Relaxed surfaces of Br13Cs12 (P2/m)

Miller indices refer to the conventional cell with roughly a = 6.0 Å, b = 8.6 Å, c = 40.1 Å, beta = 91.7°. A slab's termination, or an adsorbate's site, needn't be the most stable one. Unless it was free, the lattice is the bulk crystal's, which may come from another functional.

A (121) slab (78 Br and 72 Cs atoms), relaxed in r2SCAN+rVV10 with the first 50 atoms held:
150
Lattice="14.6979 0 0 5.9225 40.2936 0 0 0 26.2905" pbc="T T F"
Cs 5.581 26.449 11.653
Cs 12.931 26.449 11.654
Br 9.256 26.454 11.654
Br 16.605 26.453 11.654
Cs 3.158 11.271 11.792
Br 6.832 11.265 11.792
Cs 10.507 11.27 11.793
Br 14.181 11.266 11.792
Cs 5.595 32.438 12.307
Br 9.255 32.444 12.29
Cs 12.918 32.441 12.271
Br 16.605 32.501 12.296
Cs 3.158 17.268 12.429
Br 6.832 17.267 12.429
Cs 10.507 17.268 12.429
Br 14.181 17.267 12.429
Cs 8.058 2.057 12.525
Br 11.827 2.172 12.527
Cs 0.764 2.049 12.601
Br 4.409 2.111 12.57
Br 6.832 23.266 13.066
Cs 10.507 23.268 13.066
Br 14.181 23.266 13.066
Cs 17.856 23.268 13.067
Br 16.535 39.845 13.126
Br 4.409 8.099 13.206
Cs 8.086 8.078 13.208
Br 11.758 8.083 13.205
Cs 15.43 8.079 13.201
Br 6.832 29.253 13.702
Cs 10.51 29.273 13.708
Br 14.181 29.268 13.704
Cs 17.853 29.273 13.701
Br 4.409 14.085 13.842
Cs 8.083 14.083 13.842
Br 11.758 14.085 13.842
Cs 15.433 14.083 13.842
Br 15.326 37.8 13.782
Br 6.832 35.241 14.338
Cs 10.478 35.302 14.307
Br 14.112 35.18 14.381
Cs 17.882 35.294 14.383
Br 4.409 20.084 14.479
Cs 8.083 20.083 14.479
Br 11.758 20.084 14.479
Cs 15.432 20.083 14.479
Br 1.986 4.908 14.618
Cs 5.647 4.914 14.601
Br 9.335 4.85 14.612
Cs 13.022 4.91 14.638
Br 7.141 26.798 8.166
Cs 10.842 26.785 8.193
Br 14.492 26.801 8.171
Cs 18.19 26.782 8.194
Br 4.707 11.615 8.304
Cs 8.41 11.602 8.33
Br 12.06 11.6 8.311
Cs 15.755 11.596 8.334
Cs 18.048 32.825 8.846
Br 14.365 32.852 8.841
Br 6.996 32.866 8.876
Cs 10.698 32.864 8.871
Br 1.928 2.563 9.033
Br 4.612 17.639 8.97
Cs 8.307 17.636 9.007
Br 11.961 17.638 8.97
Cs 15.656 17.635 9.007
Cs 12.788 2.348 9.117
Cs 5.567 2.393 9.216
Br 9.181 2.424 9.157
Br 4.37 23.651 9.607
Cs 8.042 23.677 9.645
Br 11.719 23.652 9.607
Cs 15.391 23.676 9.645
Br 6.593 40.224 9.631
Br 1.93 8.464 9.75
Br 9.28 8.473 9.746
Cs 5.604 8.494 9.777
Cs 12.957 8.469 9.788
Cs 7.87 29.639 10.21
Br 11.564 29.636 10.196
Cs 15.217 29.641 10.217
Br 18.91 29.635 10.202
Br 20.012 38.191 10.201
Br 9.148 14.446 10.34
Br 16.496 14.445 10.34
Cs 5.451 14.446 10.356
Cs 12.8 14.444 10.355
Cs 15.019 35.708 10.839
Br 11.432 35.639 10.88
Br 18.704 35.62 10.889
Cs 7.772 35.674 10.893
Cs 5.405 20.455 10.998
Br 9.106 20.458 10.991
Cs 12.754 20.454 10.998
Br 16.455 20.458 10.991
Br 13.938 5.201 11.103
Br 6.594 5.269 11.097
Cs 10.225 5.276 11.099
Cs 2.909 5.289 11.162
Br 4.558 26.077 15.137
Cs 8.263 26.077 15.132
Br 11.911 26.087 15.143
Cs 15.608 26.077 15.133
Br 2.136 10.889 15.28
Cs 5.838 10.895 15.275
Br 9.487 10.886 15.281
Cs 13.187 10.892 15.277
Cs 8.301 32.063 15.743
Cs 15.681 32.077 15.806
Br 19.316 32.083 15.815
Br 11.971 32.155 15.808
Cs 5.788 16.907 15.917
Br 9.441 16.907 15.932
Cs 13.137 16.907 15.917
Br 16.79 16.907 15.932
Cs 3.437 1.705 16.028
Br 14.477 1.742 16.041
Br 7.202 1.764 16.033
Cs 10.882 1.668 16.073
Cs 5.622 22.86 16.487
Br 9.295 22.884 16.524
Cs 12.971 22.863 16.488
Br 16.643 22.883 16.524
Cs 3.203 7.669 16.633
Cs 10.554 7.654 16.618
Br 6.882 7.692 16.662
Br 14.228 7.694 16.671
Br 11.822 39.472 16.712
Cs 5.381 28.887 17.132
Cs 12.728 28.93 17.116
Br 9.078 28.895 17.156
Br 16.425 28.883 17.164
Cs 2.934 13.715 17.263
Br 6.63 13.713 17.3
Cs 10.284 13.714 17.262
Br 13.978 13.713 17.299
Br 10.555 37.429 17.278
Cs 5.673 34.97 17.694
Br 16.758 34.941 17.752
Cs 13.155 35.028 17.79
Cs 10.171 19.755 17.942
Cs 17.519 19.755 17.942
Br 9.313 34.801 17.874
Br 6.521 19.743 17.968
Br 13.87 19.744 17.968
Br 4.137 4.518 18.066
Br 11.466 4.524 18.095
Cs 15.128 4.525 18.077
Cs 7.775 4.564 18.106

A (21-2) slab (104 Br and 96 Cs atoms), relaxed in r2SCAN+rVV10 with the first 74 atoms held:
200
Lattice="18.161 0 0 -1.526 40.3076 0 0 0 27.4371" pbc="T T F"
Br 0.708 27.193 11.738
Cs 11.835 33.255 11.685
Br 14.819 15.043 11.826
Cs 7.764 21.116 11.781
Cs 3.709 8.962 11.87
Br 10.797 2.967 12.002
Cs 2.777 36.298 12.008
Cs 16.844 24.116 12.11
Br 9.788 30.19 12.066
Br 1.689 5.842 12.236
Cs 12.794 11.969 12.198
Br 5.739 18.041 12.154
Cs 7.764 27.112 12.437
Br 0.708 33.239 12.399
Cs 3.714 14.965 12.526
Br 14.819 21.04 12.482
Cs 17.781 2.783 12.627
Br 10.769 8.891 12.57
Br 9.761 36.114 12.633
Br 5.739 24.038 12.81
Cs 16.848 30.119 12.765
Br 1.689 11.888 12.898
Cs 12.794 17.965 12.854
Cs 8.723 5.826 12.95
Br 2.206 0.286 13.123
Br 14.819 27.04 13.139
Cs 7.742 33.1 13.101
Br 10.769 14.89 13.226
Cs 3.714 20.963 13.182
Br 6.719 2.766 13.317
Cs -0.332 8.809 13.268
Cs -1.362 36.141 13.44
Cs 12.794 23.963 13.51
Br 5.738 30.022 13.465
Br 15.8 5.746 13.644
Cs 8.745 11.816 13.599
Br 1.689 17.887 13.554
Cs 3.713 26.958 13.839
Br 14.819 33.028 13.793
Cs -0.337 14.812 13.927
Br 10.769 20.887 13.883
Cs 13.82 2.634 13.997
Br 6.719 8.752 13.972
Br 5.738 36.008 14.12
Br 1.689 23.884 14.211
Cs 12.79 29.965 14.169
Cs 4.715 5.675 14.336
Br 15.8 11.734 14.299
Cs 8.744 17.812 14.255
Br 10.252 38.488 14.314
Br 10.769 26.886 14.539
Cs 3.735 32.948 14.487
Br 6.719 14.737 14.627
Cs -0.336 20.809 14.583
Cs 13.77 8.655 14.672
Br 2.697 2.66 14.804
Cs 12.838 35.991 14.81
Cs 8.744 23.809 14.911
Br 1.689 29.884 14.867
Br 11.75 5.535 15.038
Cs 4.694 11.663 15
Br 15.8 17.734 14.955
Cs -0.336 26.805 15.239
Br 10.769 32.932 15.201
Cs 13.775 14.658 15.327
Br 6.719 20.734 15.283
Cs 9.681 2.477 15.429
Br 2.669 8.584 15.371
Br 1.661 35.808 15.435
Br 15.8 23.731 15.612
Cs 8.749 29.812 15.567
Br 11.75 11.582 15.699
Cs 4.694 17.658 15.656
Cs 0.623 5.52 15.752
Br 12.952 33.413 8.147
Br 8.776 21.513 8.298
Cs 1.68 27.579 8.312
Br 4.728 9.417 8.396
Cs 15.801 15.422 8.4
Cs 6.861 18.652 8.648
Br -0.213 24.684 8.584
Cs 10.915 30.641 8.57
Cs 2.824 6.545 8.673
Br 13.9 12.538 8.68
Cs 1.923 33.933 8.822
Br 3.89 36.771 8.795
Br 8.856 27.689 8.899
Br 4.812 15.604 8.974
Cs 15.913 21.716 8.971
Cs 11.05 36.035 8.966
Cs 11.856 9.566 9.057
Br 1 3.499 9.198
Br 14.127 18.416 9.216
Cs 7.11 24.454 9.182
Br 0.003 30.569 9.153
Br 8.982 39.034 9.15
Cs 3.074 12.359 9.263
Br 9.953 6.404 9.473
Br 8.813 33.393 9.576
Br 4.733 21.345 9.677
Cs 15.834 27.407 9.681
Cs 8.03 3.5 9.759
Br 0.671 9.162 9.783
Cs 11.784 15.271 9.762
Br 13.853 24.372 10.021
Cs 6.807 30.37 10.002
Br -0.362 36.397 9.998
Cs 16.914 6.032 10.135
Br 9.81 12.245 10.112
Cs 2.78 18.284 10.091
Cs 11.673 21.279 10.197
Br 4.639 27.345 10.16
Cs 15.779 33.329 10.15
Cs 7.628 9.199 10.292
Br 0.598 15.206 10.253
Br 10.573 0.831 10.57
Cs 6.751 36.203 10.559
Br 14.775 2.735 10.712
Br 9.757 18.06 10.725
Cs 2.699 24.083 10.693
Br 13.8 30.184 10.663
Br 5.721 5.939 10.786
Cs 16.812 11.922 10.773
Br 0.591 21.089 11.036
Cs 11.678 27.111 11.028
Br 4.677 33.174 10.972
Br 14.721 8.919 11.124
Cs 7.623 14.997 11.093
Cs 12.215 39.621 11.09
Cs 3.712 2.975 11.319
Br 13.743 36.477 11.402
Cs 12.825 5.915 11.511
Br 9.767 24.155 11.526
Cs 2.689 30.249 11.521
Br 0.145 38.71 11.544
Br 5.707 12.03 11.623
Cs 16.815 18.099 11.601
Cs 13.804 20.675 15.836
Br 6.751 26.744 15.814
Br 12.313 0.064 15.893
Cs 9.769 8.525 15.916
Br 2.691 14.62 15.911
Cs -0.368 32.859 15.926
Br 16.876 2.297 16.035
Cs 8.746 35.799 16.118
Cs 4.835 23.777 16.344
Br 15.897 29.855 16.313
Cs -1.284 39.461 16.347
Cs 0.78 11.663 16.41
Br 11.866 17.685 16.401
Br 7.781 5.6 16.465
Cs 9.759 14.691 16.744
Br 2.701 20.714 16.712
Cs 13.807 26.852 16.664
Br 6.737 32.835 16.651
Br 15.844 36.039 16.725
Br 16.818 8.59 16.774
Cs 5.706 2.571 16.878
Br 1.885 37.943 16.867
Cs 4.829 29.576 17.145
Cs 0.785 17.496 17.24
Br 11.86 23.569 17.185
Cs 14.84 5.445 17.287
Br 7.819 11.43 17.277
Cs 9.677 20.49 17.346
Br 2.648 26.529 17.325
Cs 13.705 32.742 17.302
Br 12.82 2.377 17.44
Cs 5.651 8.405 17.435
Br 16.765 14.402 17.416
Cs 0.674 23.503 17.675
Br 11.787 29.612 17.654
Cs 4.427 35.275 17.678
Cs 14.784 11.368 17.756
Br 7.725 17.429 17.76
Br 3.645 5.382 17.861
Br 2.505 32.37 17.964
Br 16.492 20.358 18.221
Cs 9.384 26.416 18.174
Br 11.458 35.275 18.239
Br 12.455 8.206 18.284
Cs 5.348 14.32 18.255
Br 1.95 40.048 18.287
Cs 0.602 29.209 18.38
Cs 1.408 2.739 18.471
Br 3.602 11.085 18.538
Cs 14.706 17.058 18.466
Br 7.646 23.171 18.463
Br 8.568 2.003 18.643
Cs 10.534 4.841 18.615
Cs 5.597 20.122 18.789
Br 16.718 26.236 18.757
Cs 9.634 32.23 18.764
Cs 1.542 8.133 18.867
Br 12.671 14.09 18.853
Cs 14.817 23.353 19.037
Br 7.73 29.358 19.041
Cs 10.778 11.195 19.125
Br 3.682 17.262 19.139
Br 17.667 5.361 19.29

A (12-1) slab (78 Br and 72 Cs atoms), relaxed in r2SCAN+rVV10 with the first 58 atoms held:
150
Lattice="14.6979 0 0 -3.7712 40.1598 0 0 0 26.4992" pbc="T T F"
Cs 3.082 9.833 11.36
Br 6.754 9.838 11.356
Cs 10.426 9.833 11.353
Br -0.595 9.853 11.355
Cs 3.053 3.785 11.726
Br 6.823 3.898 11.708
Cs 0.658 31.032 11.672
Br 4.33 31.026 11.669
Cs 8.002 31.031 11.664
Br 11.679 31.011 11.67
Cs 10.457 3.79 11.802
Br 14.103 3.846 11.761
Cs 0.656 25.007 12.075
Br 4.33 25.005 12.076
Cs 8.005 25.007 12.076
Br 11.679 25.005 12.076
Cs 0.656 18.987 12.483
Br 4.33 18.986 12.483
Cs 8.005 18.987 12.483
Br 11.679 18.986 12.483
Br 5.609 1.42 12.75
Cs 0.656 12.969 12.89
Br 4.33 12.964 12.89
Cs 8.005 12.969 12.889
Br 11.679 12.964 12.89
Cs -1.78 34.14 13.185
Cs 5.595 34.143 13.221
Br 9.255 34.146 13.203
Br 1.907 34.204 13.199
Br 4.33 6.896 13.3
Cs 0.642 6.957 13.278
Cs 8.018 6.959 13.315
Br 11.68 6.954 13.296
Cs -1.767 28.131 13.61
Br 1.907 28.135 13.609
Cs 5.581 28.131 13.609
Br 9.256 28.136 13.609
Br 0.629 39.679 13.749
Cs -1.768 22.113 14.017
Br 1.907 22.114 14.016
Cs 5.581 22.113 14.016
Br 9.256 22.114 14.016
Br 1.907 16.095 14.423
Cs 5.582 16.093 14.424
Br 9.256 16.095 14.423
Cs 12.93 16.093 14.423
Br 6.832 37.254 14.738
Cs 10.478 37.31 14.697
Br 1.907 10.073 14.831
Cs 5.579 10.068 14.827
Br 9.256 10.088 14.829
Cs 12.933 10.068 14.835
Br -0.586 37.201 14.791
Cs 3.184 37.315 14.773
Br 6.832 31.246 15.144
Br -0.517 31.261 15.143
Cs 3.155 31.266 15.139
Cs 10.51 31.267 15.146
Br 11.758 3.665 8.237
Cs -1.467 30.846 8.214
Br 2.185 30.825 8.181
Br 9.531 30.834 8.185
Cs 5.89 30.858 8.216
Cs 7.956 3.55 8.31
Br 4.326 3.636 8.345
Cs 0.709 3.621 8.381
Cs -1.546 24.785 8.642
Br 2.107 24.777 8.607
Cs 5.803 24.784 8.641
Br 9.456 24.777 8.607
Br 2.108 18.748 9.013
Br 9.457 18.747 9.013
Cs -1.546 18.753 9.047
Cs 5.803 18.753 9.047
Br 10.398 1.141 9.284
Br 2.18 12.701 9.418
Cs 5.875 12.713 9.447
Br 9.525 12.703 9.415
Cs 13.224 12.716 9.443
Br -0.568 33.931 9.729
Cs 3.086 33.895 9.749
Br 1.807 6.71 9.83
Cs 5.468 6.705 9.834
Cs 10.444 33.92 9.762
Br 6.76 33.951 9.755
Br 9.155 6.634 9.855
Cs 12.834 6.692 9.893
Br -0.705 27.916 10.098
Cs 2.946 27.912 10.11
Br 6.64 27.918 10.094
Cs 10.292 27.913 10.109
Br 5.279 39.427 10.177
Br -0.718 21.879 10.513
Cs 2.932 21.879 10.526
Br 6.631 21.879 10.513
Cs 10.281 21.879 10.526
Cs 2.944 15.848 10.931
Br 6.641 15.85 10.916
Cs 10.293 15.848 10.932
Br -0.707 15.851 10.916
Br -3.33 37.047 11.249
Cs 0.233 37.122 11.206
Br 3.933 37.073 11.252
Cs 7.729 37.079 11.264
Br 2.304 4.026 15.247
Cs 13.206 4.021 15.235
Cs 6.004 3.977 15.293
Br 9.568 4.053 15.25
Br -0.404 25.25 15.583
Br 6.944 25.249 15.583
Cs 3.293 25.251 15.568
Cs 10.642 25.252 15.567
Br -0.394 19.221 15.986
Cs 3.305 19.221 15.973
Br 6.955 19.22 15.986
Cs 10.654 19.221 15.973
Br 0.958 1.672 16.322
Br -0.403 13.182 16.405
Cs 3.291 13.188 16.39
Br 6.942 13.184 16.401
Cs 10.643 13.187 16.39
Cs 8.101 34.407 16.606
Br -2.918 34.466 16.644
Br -0.523 7.148 16.744
Cs 3.151 7.205 16.75
Cs 10.491 7.18 16.737
Cs 0.769 34.395 16.665
Br 4.43 34.389 16.67
Br 6.805 7.168 16.77
Cs 0.363 28.387 17.052
Br 4.057 28.399 17.081
Cs 7.711 28.383 17.056
Br 11.41 28.397 17.085
Br 10.537 39.958 17.215
Cs 0.434 22.347 17.452
Cs 7.783 22.346 17.452
Br 4.129 22.352 17.486
Br 11.478 22.352 17.486
Cs 0.435 16.315 17.858
Br 4.13 16.322 17.892
Cs 7.783 16.315 17.858
Br 11.479 16.322 17.892
Cs 5.528 37.478 18.118
Cs -1.718 37.55 18.19
Br 1.911 37.464 18.154
Cs 0.347 10.242 18.283
Br 4.052 10.275 18.318
Cs 7.704 10.254 18.285
Br 11.404 10.266 18.314
Br 9.178 37.435 18.262

A (12-2) slab (78 Br and 72 Cs atoms), relaxed in r2SCAN+rVV10 with the first 66 atoms held:
150
Lattice="14.6979 0 0 6.0799 40.5439 0 0 0 26.9224" pbc="T T F"
Cs 5.581 28.654 11.449
Br 9.256 28.659 11.449
Cs 12.931 28.654 11.45
Br 16.605 28.658 11.449
Br 6.823 4.347 11.632
Cs 3.053 4.236 11.659
Cs 10.457 4.248 11.735
Br 14.103 4.299 11.689
Cs 10.478 37.892 11.746
Br 6.832 37.84 11.792
Br 14.112 37.792 11.849
Cs 17.882 37.903 11.822
Br 4.33 13.481 12.032
Cs 8.005 13.486 12.031
Br 11.679 13.481 12.032
Cs 15.354 13.486 12.032
Cs 5.581 22.693 12.371
Br 9.256 22.694 12.37
Cs 12.93 22.693 12.371
Br 16.605 22.694 12.37
Br 6.832 31.889 12.711
Cs 10.51 31.91 12.712
Br 14.181 31.904 12.709
Cs 17.853 31.909 12.704
Br 5.609 1.968 12.882
Cs 15.34 7.529 12.934
Br 4.33 7.471 12.961
Cs 8.018 7.535 12.97
Br 11.68 7.528 12.952
Cs 5.582 16.73 13.292
Br 9.256 16.732 13.292
Cs 12.93 16.73 13.292
Br 16.605 16.732 13.292
Br 6.832 25.94 13.631
Cs 10.507 25.941 13.63
Br 14.181 25.939 13.631
Cs 17.856 25.941 13.631
Br 4.4 0.16 14.04
Cs 8.071 35.136 13.953
Cs 15.446 35.142 13.989
Br 19.106 35.144 13.971
Br 11.758 35.201 13.961
Br 1.907 10.767 14.213
Cs 5.579 10.762 14.21
Br 9.256 10.782 14.211
Cs 12.933 10.763 14.218
Cs 3.158 19.978 14.552
Br 6.832 19.978 14.552
Cs 10.507 19.978 14.552
Br 14.181 19.977 14.552
Br 4.409 29.191 14.89
Cs 8.084 29.186 14.891
Br 11.758 29.19 14.89
Cs 15.432 29.185 14.891
Br 9.256 4.831 15.13
Cs 12.904 4.768 15.101
Br 1.976 4.879 15.073
Cs 5.611 4.78 15.176
Br 16.683 38.372 15.233
Cs 20.329 38.424 15.188
Br 9.265 38.324 15.291
Cs 13.035 38.435 15.263
Cs 3.158 14.018 15.473
Br 6.832 14.012 15.474
Cs 10.507 14.018 15.473
Br 14.181 14.013 15.474
Br 11.729 3.835 8.156
Cs 7.922 3.671 8.295
Cs 0.684 3.772 8.349
Br 4.299 3.774 8.306
Br 2.203 12.97 8.572
Cs 5.9 12.99 8.597
Br 9.55 12.965 8.571
Cs 13.249 12.993 8.594
Cs 3.516 22.201 8.926
Br 7.165 22.189 8.901
Cs 10.865 22.201 8.926
Br 14.514 22.189 8.901
Br 4.808 31.381 9.248
Br 12.161 31.358 9.237
Cs 8.509 31.392 9.267
Cs 15.87 31.406 9.27
Br 10.503 1.428 9.427
Br 9.121 6.892 9.543
Br 1.771 6.979 9.505
Cs 5.43 6.978 9.518
Cs 12.804 6.984 9.581
Cs 3.121 16.162 9.896
Br 6.799 16.184 9.856
Cs 10.47 16.159 9.896
Br 14.148 16.185 9.857
Br 4.41 25.395 10.2
Cs 8.082 25.372 10.234
Br 11.759 25.395 10.2
Cs 15.431 25.373 10.234
Br 9.389 34.608 10.519
Cs 13.041 34.558 10.537
Br 16.72 34.641 10.547
Br 15.362 40.125 10.521
Cs 5.701 34.61 10.553
Cs 2.886 10.238 10.744
Br 6.581 10.235 10.727
Cs 10.227 10.225 10.735
Br 13.932 10.25 10.729
Br 4.193 19.453 11.07
Cs 7.845 19.454 11.08
Br 11.541 19.452 11.07
Cs 15.194 19.455 11.08
Cs 8.243 23.217 15.842
Cs 15.593 23.216 15.842
Br 4.547 23.219 15.852
Br 11.895 23.218 15.852
Cs 5.862 32.447 16.188
Br 9.507 32.437 16.195
Cs 13.202 32.433 16.179
Br 16.854 32.421 16.194
Br 0.727 2.547 16.401
Br 14.066 8.031 16.376
Cs 3.048 8.113 16.385
Br 6.7 8.063 16.403
Cs 10.387 8.061 16.37
Br 4.329 17.276 16.722
Cs 8.006 17.299 16.688
Br 11.678 17.276 16.723
Cs 15.355 17.299 16.689
Cs 5.618 26.512 17.026
Cs 12.967 26.509 17.027
Br 9.289 26.487 17.066
Br 16.638 26.486 17.065
Cs 17.982 35.688 17.341
Cs 10.658 35.693 17.404
Br 14.317 35.692 17.417
Br 6.968 35.779 17.38
Br 14.203 0.699 17.495
Br 3.928 11.313 17.686
Cs 7.58 11.279 17.655
Br 11.28 11.291 17.674
Cs 14.916 11.265 17.652
Cs 5.223 20.47 17.997
Br 8.923 20.482 18.022
Cs 12.572 20.47 17.997
Br 16.272 20.482 18.022
Cs 10.188 29.682 18.326
Cs 17.537 29.678 18.328
Br 6.539 29.706 18.351
Br 13.885 29.702 18.351
Br 11.789 38.897 18.617
Cs 15.404 38.9 18.573
Cs 8.166 39 18.628
Br 19.058 38.836 18.766
